Relaxed surfaces of SrCaLaBiO6 (Pc)

Miller indices refer to the conventional cell with roughly a = 5.9 Å, b = 6.1 Å, c = 10.4 Å, beta = 124.7°. A slab's termination, or an adsorbate's site, needn't be the most stable one. Unless it was free, the lattice is the bulk crystal's, which may come from another functional.

A (010) slab (4 Bi, 4 Ca, 4 La, 24 O and 4 Sr atoms), relaxed in r2SCAN:
40
Lattice="5.848 0 0 0.0144 8.3995 0 0 0 27.2145" pbc="T T F"
O 1.199 6.055 8.118
O 0.804 2.35 8.225
O 3.665 4.331 8.713
Sr 0.186 0.078 8.877
Ca 2.9 2.185 8.978
La 0.143 4.132 9.249
Bi 2.926 6.217 9.166
O 2.658 8.312 9.195
O 4.706 6.699 10.109
O 4.73 1.543 10.433
O 1.973 5.837 10.913
O 1.854 2.412 10.998
La 3.116 0.07 11.727
O 5.348 4.072 11.726
Bi 0.083 2.103 12.093
Ca 0.074 6.255 12.085
O 0.758 0.087 12.268
Sr 2.937 4.146 12.462
O 4.213 1.605 13.225
O 4.036 6.826 13.334
O 1.104 2.626 13.88
O 1.296 5.805 13.99
Sr 0.02 8.345 14.753
O 3.69 4.287 14.947
Ca 2.991 2.055 15.129
Bi 3.015 6.303 15.122
La 0.199 4.27 15.488
O 2.432 8.272 15.489
O 4.785 6.611 16.216
O 4.89 1.637 16.302
O 1.813 5.743 16.782
O 1.775 2.499 17.106
Bi 5.842 2.017 18.049
O 5.575 4.112 18.02
La 3.074 8.331 17.965
Ca 5.832 6.385 18.236
Sr 3.118 4.278 18.338
O 0.734 0.131 18.502
O 3.735 6.55 18.989
O 4.116 1.856 19.096

A (010) slab (4 Bi, 4 Ca, 4 La, 24 O and 4 Sr atoms), relaxed in r2SCAN:
40
Lattice="5.848 0 0 0.0144 8.3995 0 0 0 27.459" pbc="T T F"
O 1.878 2.207 8.271
O 2.221 6.341 8.261
O 5.341 4.048 8.82
La 2.835 8.276 8.947
Ca 0.164 6.174 9.142
Bi 0.149 2.178 9.319
Sr 2.957 4.25 9.322
O 0.469 0.065 9.374
O 4.171 1.684 10.148
O 4.118 6.802 10.479
O 1.023 2.572 11.125
O 1.251 5.795 11.114
O 3.717 4.28 11.927
Sr 5.819 8.325 11.907
Ca 3.02 2.11 12.14
Bi 3.017 6.251 12.18
O 2.441 8.276 12.4
La 0.166 4.239 12.641
O 4.665 6.68 13.417
O 4.77 1.555 13.568
O 1.853 5.755 13.891
O 1.734 2.48 14.042
La 3.082 0.04 14.818
O 5.358 4.076 15.059
Bi 0.086 2.051 15.279
Ca 0.103 6.31 15.319
O 0.786 0.08 15.532
Sr 2.888 4.125 15.552
O 4.168 1.595 16.345
O 3.954 6.772 16.334
O 1.187 2.602 16.98
O 1.254 5.884 17.311
Sr 0.026 0.05 18.137
O 3.4 4.264 18.085
Bi 3.08 6.378 18.14
Ca 3.081 1.974 18.317
La 5.752 4.076 18.512
O 2.424 8.248 18.639
O 5.138 2.142 19.198
O 4.81 6.407 19.188

A (11-3) slab (8 Bi, 8 Ca, 8 La, 48 O and 8 Sr atoms), relaxed in r2SCAN with the first 32 atoms held:
80
Lattice="8.4273 0 0 0.321 11.8869 0 0 0 27.4805" pbc="T T F"
O 7.295 5.672 11.591
O 1.166 3.793 11.831
Sr 1.198 6.566 12.326
La 5.247 6.607 12.403
O 1.327 10.341 12.361
Ca 3.356 3.762 12.496
Bi 7.605 3.785 12.512
O 5.756 8.981 12.51
Ca 3.557 9.733 12.523
Bi 7.741 9.712 12.496
Sr 1.452 0.905 12.609
La 5.589 1.006 12.745
O 5.587 3.756 13.07
O 7.774 1.919 13.468
O 3.123 5.731 13.693
O 4.085 11.617 13.71
O 8.38 8.166 13.771
O 7.442 10.855 14.224
O 2.69 2.444 14.303
O 8.184 4.803 14.273
O 3.237 8.651 14.566
O 5.535 6.772 14.806
O 5.375 1.433 15.336
Sr 5.567 9.546 15.302
La 1.189 9.586 15.378
O 1.377 0.074 15.486
Bi 3.362 0.805 15.471
Ca 7.605 0.825 15.498
Ca 7.725 6.742 15.471
Bi 3.546 6.765 15.488
Sr 5.821 3.885 15.584
La 1.531 3.985 15.72
O 7.583 3.151 8.071
O 2.772 8.368 8.438
O 7.47 4.571 8.471
O 8.068 10.6 8.649
O 3.061 2.695 8.67
O 5.221 0.765 8.977
Sr 5.407 3.488 9.257
Ca 7.424 0.776 9.385
La 1.035 3.627 9.452
Ca 7.588 6.593 9.529
O 5.434 7.329 9.544
Bi 3.32 0.898 9.645
Bi 3.389 6.866 9.61
Sr 5.926 9.857 9.557
O 1.442 6.018 9.661
La 1.38 9.89 9.673
O 1.253 0.839 9.939
O 3.688 10.828 10.327
O 4.028 5.126 10.622
O 7.137 2.645 10.826
O 8.122 8.507 10.778
O 3.714 1.784 11.45
O 3.174 7.786 11.426
O 7.056 11.352 11.359
O 1.523 6.775 16.042
O 3.769 4.935 16.446
O 7.547 8.784 16.571
O 4.324 11.129 16.701
O 8.149 2.604 16.831
O 3.029 2.022 17.141
O 4.052 7.902 17.218
O 7.058 5.399 17.349
O 1.464 9.8 17.957
O 7.682 11.615 18.008
O 1.408 4.446 18.132
Sr 1.313 0.629 18.167
La 5.093 0.767 18.355
O 5.619 2.984 18.417
Bi 7.837 9.578 18.435
Bi 7.74 3.791 18.521
Ca 3.605 3.987 18.513
Sr 1.819 6.81 18.508
Ca 3.69 9.888 18.479
La 5.698 6.943 18.652
O 5.847 9.488 18.972
O 3.295 0.059 19.377
O 8.137 7.82 19.404
O 3.974 5.997 19.478

A (111) slab (8 Bi, 8 Ca, 8 La, 48 O and 8 Sr atoms), relaxed in r2SCAN with the first 31 atoms held:
80
Lattice="8.4273 0 0 -0.3009 11.9017 0 0 0 27.307" pbc="T T F"
Sr 0.897 5.338 11.947
La 4.946 5.261 11.988
O 1.228 1.618 12.106
Bi 3.245 2.176 12.137
Ca 7.424 2.192 12.114
O 5.234 2.857 12.147
Bi 3.071 8.143 12.121
Ca 7.314 8.116 12.141
Sr 1.161 11.005 12.229
La 5.298 10.869 12.329
O 5.084 8.276 12.75
O 3.825 0.412 13.151
O 7.483 10.144 13.241
O 2.772 6.412 13.259
O 8.079 3.889 13.544
O 2.399 9.307 13.763
O 2.936 3.092 14.026
O 7.843 6.924 14.023
O 7.191 0.99 14.081
O 5.455 5.147 14.362
Sr 5.266 2.354 14.919
La 0.888 2.278 14.959
Ca 3.256 5.133 15.113
Bi 7.44 5.16 15.093
O 5.296 10.536 15.078
Ca 3.065 11.111 15.086
Bi 7.314 11.094 15.109
O 0.875 11.776 15.118
Sr 5.53 8.022 15.201
La 1.24 7.886 15.301
O 1.026 5.293 15.722
O 7.586 1.148 8.22
O 2.85 2.953 8.239
O 6.992 7.003 8.198
O 2.631 8.863 8.306
O 5.179 10.869 8.477
Sr 4.963 8.327 8.96
Sr 5.262 2.18 9.132
Ca 3.064 5 9.055
La 0.739 8.249 9.076
Ca 3.005 10.935 9.104
O 5.336 4.638 9.242
Bi 7.043 11.297 9.204
La 1.284 2.012 9.318
Bi 7.288 5.309 9.274
O 0.911 5.796 9.276
O 0.712 11.165 9.466
O 7.866 3.482 10.088
O 6.98 9.409 10.135
O 3.408 1.049 10.335
O 3.711 6.846 10.557
O 6.747 0.4 10.887
O 2.837 3.968 11.106
O 7.009 6.112 11.143
O 3.457 9.918 11.076
O 1.083 8.129 11.425
O 3.421 7.135 16.122
O 7.867 9.348 16.141
O 7.173 3.401 16.182
O 4.055 0.912 16.375
O 6.774 6.37 16.719
O 7.344 0.351 16.87
O 3.591 3.918 17.116
O 2.735 9.823 17.128
O 1.382 2.142 17.597
O 1.171 7.582 17.943
Sr 0.821 11.283 17.927
Bi 3.468 1.997 17.97
Bi 3.235 7.987 17.971
O 5.18 8.677 17.99
Ca 7.563 2.334 18.147
La 5.279 11.09 18.06
Sr 1.339 5.071 18.16
Ca 7.426 8.343 18.165
La 5.612 4.945 18.285
O 5.361 2.468 18.682
O 7.186 10.414 18.947
O 7.603 4.418 18.997
O 3.299 0.301 19.059
O 3.61 6.315 19.056

A (001) slab (4 Bi, 4 Ca, 4 La, 24 O and 4 Sr atoms), relaxed in r2SCAN with the first 20 atoms held:
40
Lattice="5.848 0 0 0 6.0679 0 0 0 30.9715" pbc="T T F"
O 3.992 5.787 12.02
O 4.648 2.694 12.131
Bi 2.979 1.5 12.546
Ca 0.059 4.579 12.542
O 1.256 0.399 13.034
O 1.834 3.192 13.086
O 3.686 1.249 14.532
La 0.149 1.866 14.618
Sr 2.9 4.839 14.643
O 5.314 4.242 14.752
O 1.06 0.281 16.22
O 1.717 3.374 16.331
Ca 2.976 1.489 16.742
Bi 0.048 4.568 16.746
O 4.173 5.669 17.234
O 4.75 2.876 17.286
O 0.755 4.819 18.731
Sr 5.816 1.229 18.843
La 3.066 4.202 18.818
O 2.383 1.826 18.952
O 1.042 0.238 7.944
Ca 2.916 1.434 8.227
O 1.788 3.404 8.206
Bi 0.135 4.568 8.466
O 4.682 2.977 8.83
O 4.276 5.751 8.888
Sr 5.823 1.271 10.322
La 3.061 4.22 10.333
O 0.735 4.813 10.435
O 2.44 1.793 10.532
O 3.916 5.705 20.554
O 4.68 2.629 20.662
Ca 0.086 4.604 20.929
Bi 2.899 1.49 20.967
O 1.158 0.432 21.486
O 1.825 3.233 21.513
Sr 3.116 4.838 22.836
La 5.762 2.004 22.859
O 3.553 1.228 23.003
O 5.368 4.111 23.185

A (10-1) slab (4 Bi, 4 Ca, 4 La, 24 O and 4 Sr atoms), relaxed in r2SCAN with the first 16 atoms held:
40
Lattice="6.0679 0 0 0 8.3995 0 0 0 26.8698" pbc="T T F"
O 1.826 0.102 11.414
Sr 4.839 4.192 11.924
Bi 1.5 2.095 12
Ca 1.489 6.29 12.004
La 4.202 8.366 12.097
O 1.249 4.079 12.71
O 5.787 1.566 13.011
O 5.669 6.78 13.202
O 2.694 1.677 13.668
O 2.876 6.832 13.779
O 4.242 4.296 14.339
Sr 1.229 8.387 14.848
Ca 4.579 2.085 14.928
Bi 4.568 6.29 14.924
La 1.866 4.161 15.021
O 4.819 8.274 15.634
O 2.327 2.097 8.14
O 2.784 6.553 8.144
O 4.357 4.278 8.746
Sr 1.415 0.012 9.009
La 1.861 4.012 8.985
Ca 4.437 2.084 9.05
Bi 4.481 6.283 9.2
O 4.883 8.327 9.562
O 0.353 5.946 9.884
O 0.322 2.614 10.34
O 3.217 2.616 10.917
O 3.557 6.103 11.012
O 0.538 2.365 15.93
O 0.295 5.779 15.903
O 3.262 5.851 16.537
O 3.244 2.515 16.849
O 1.897 0.12 17.758
Bi 1.392 2.153 17.778
Ca 1.315 6.281 17.893
La 4.399 8.359 17.948
Sr 4.711 4.299 17.964
O 1.379 4.1 18.369
O 5.641 1.856 18.666
O 5.299 6.564 18.683

A (11-2) slab (6 Bi, 6 Ca, 6 La, 36 O and 6 Sr atoms), relaxed in r2SCAN with the first 24 atoms held:
60
Lattice="8.4273 0 0 -4.0482 9.3912 0 0 0 26.8787" pbc="T T F"
Bi -0.997 3.317 11.456
Ca 3.246 3.328 11.488
O 1.016 3.956 11.526
O 3.825 7.489 11.586
O -0.359 1.447 12.175
Sr 1.462 6.203 12.538
La 5.599 6.255 12.699
O 1.176 9.188 12.715
O 2.926 1.655 13.083
O 3.774 4.74 13.21
Ca 3.366 8.948 13.336
Bi -0.813 8.965 13.359
O -1.296 3.853 13.457
O -0.644 6.892 13.674
O -2.83 8.76 13.879
La 0.878 2.285 14.149
Sr 5.256 2.27 14.064
O 2.7 7.126 14.633
O 1.387 4.503 15.004
O 7.181 1.046 15.096
Bi 3.372 5.2 15.222
Ca -0.813 5.211 15.254
O 5.385 5.84 15.293
O -0.233 9.372 15.352
O -0.652 5.505 8.062
Sr 5.723 4.49 8.806
O 3.109 0.47 8.889
O 5.192 7.116 8.895
La 0.951 4.494 8.979
O 2.946 9.103 9.303
Ca -1.049 7.263 9.425
O -0.627 2.809 9.466
O 3.346 5.008 9.571
O 3.027 1.743 9.656
Bi 3.309 7.125 9.654
O 1.235 6.878 9.976
Sr 0.874 0.508 10.175
La 4.983 0.44 10.431
O -1.612 5.281 10.857
O 5.423 2.695 11.197
O -1.245 8.545 11.333
O 4.01 3.326 15.861
Sr -2.542 8.049 16.378
O 1.133 1.681 16.549
La 1.391 8.066 16.691
Bi 7.549 1.422 17.053
O -0.35 6.377 17.116
O -0.99 3.487 17.211
O 3.113 5.866 17.17
Ca 3.324 1.486 17.352
O 5.605 1.221 17.598
O 3.799 8.843 17.567
La 5.107 4.206 17.93
Sr 1.324 4.382 17.853
O -1.012 8.837 18.183
O 3.291 3.317 18.715
O 5.593 6.292 18.792
O 1.474 7.195 18.936
Ca 3.623 7.205 19.041
Bi -0.713 7.077 19.156
